Relaxed crystal structures

KLaFe(CN)6 (P-31c), relaxed in r2SCAN:
{"group": "P-31c", "cell": {"a": 7.162, "c": 12.328}, "sites": [["K", "2c", "1/3", "2/3", 0.25], ["La", "2d", "2/3", "1/3", 0.25], ["Fe", "2b", 0, 0, 0], ["C", "12i", 0.0225, 0.2246, 0.5871], ["N", "12i", 0.0379, 0.3666, 0.6411]]}

KFe(CN)3 (R-3m), relaxed in r2SCAN:
{"group": "R-3m", "cell": {"a": 7.035, "c": 17.054}, "sites": [["K", "6c", 0, 0, 0.2465], ["Fe", "3a", 0, 0, 0], ["Fe", "3b", 0, 0, 0.5], ["C", "18h", 0.1263, 0.8737, 0.5634], ["N", "18h", 0.1281, 0.8719, 0.0645]]}

K2Fe(CN)4 (P4/m), relaxed in r2SCAN:
{"group": "P4/m", "cell": {"a": 9.481, "c": 4.143}, "sites": [["K", "2f", 0, 0.5, 0.5], ["Fe", "1a", 0, 0, 0], ["C", "4j", 0.1979, 0.0421, 0], ["N", "4j", 0.3185, 0.0667, 0]]}

KFe(CN)2 (C2/m), relaxed in r2SCAN:
{"group": "C2/m", "cell": {"a": 6.957, "b": 3.849, "c": 7.239, "beta": 89.08}, "sites": [["K", "2c", 0, 0, 0.5], ["Fe", "2a", 0, 0, 0], ["C", "4i", 0.2239, 0, 0.1535], ["N", "4i", 0.3567, 0, 0.254]]}

K2FeAu(CN)4 (P2/m), relaxed in r2SCAN:
{"group": "P2/m", "cell": {"a": 8.114, "b": 3.951, "c": 7.576, "beta": 100}, "sites": [["K", "1c", 0, 0, 0.5], ["K", "1h", 0.5, 0.5, 0.5], ["Fe", "1a", 0, 0, 0], ["Au", "1e", 0.5, 0.5, 0], ["C", "2m", 0.1855, 0, 0.1959], ["N", "2m", 0.2911, 0, 0.3232], ["C", "2n", 0.72, 0.5, 0.1579], ["N", "2n", 0.8485, 0.5, 0.2548]]}

K4Fe(CN)5 (Cm), relaxed in r2SCAN:
{"group": "Cm", "cell": {"a": 7.659, "b": 3.932, "c": 20.281, "beta": 87.38}, "sites": [["Fe", "2a", 0, 0, 0], ["K", "2a", 0.8672, 0, 0.2039], ["K", "2a", 0.0764, 0, 0.8436], ["K", "2a", 0.2665, 0, 0.4178], ["K", "2a", 0.6663, 0, 0.6316], ["C", "2a", 0.1382, 0, 0.0798], ["C", "2a", 0.7858, 0, 0.9598], ["N", "2a", 0.2026, 0, 0.131], ["N", "2a", 0.634, 0, 0.9471], ["C", "2a", 0.5377, 0, 0.2935], ["N", "2a", 0.6015, 0, 0.3447], ["C", "2a", 0.9372, 0, 0.5074], ["N", "2a", 0.0013, 0, 0.5585], ["C", "2a", 0.4003, 0, 0.7611], ["N", "2a", 0.3258, 0, 0.7122]]}

KFe(CN)2 (Cm), relaxed in r2SCAN:
{"group": "Cm", "cell": {"a": 7.718, "b": 3.537, "c": 8.901, "beta": 123.61}, "sites": [["Fe", "2a", 0, 0, 0], ["K", "2a", 1.1048, 0, 0.6206], ["C", "2a", 0.178, 0, 0.2717], ["N", "2a", 0.2846, 0, 0.4291], ["C", "2a", 0.7344, 0, 0.9423], ["N", "2a", 0.5605, 0, 0.9165]]}
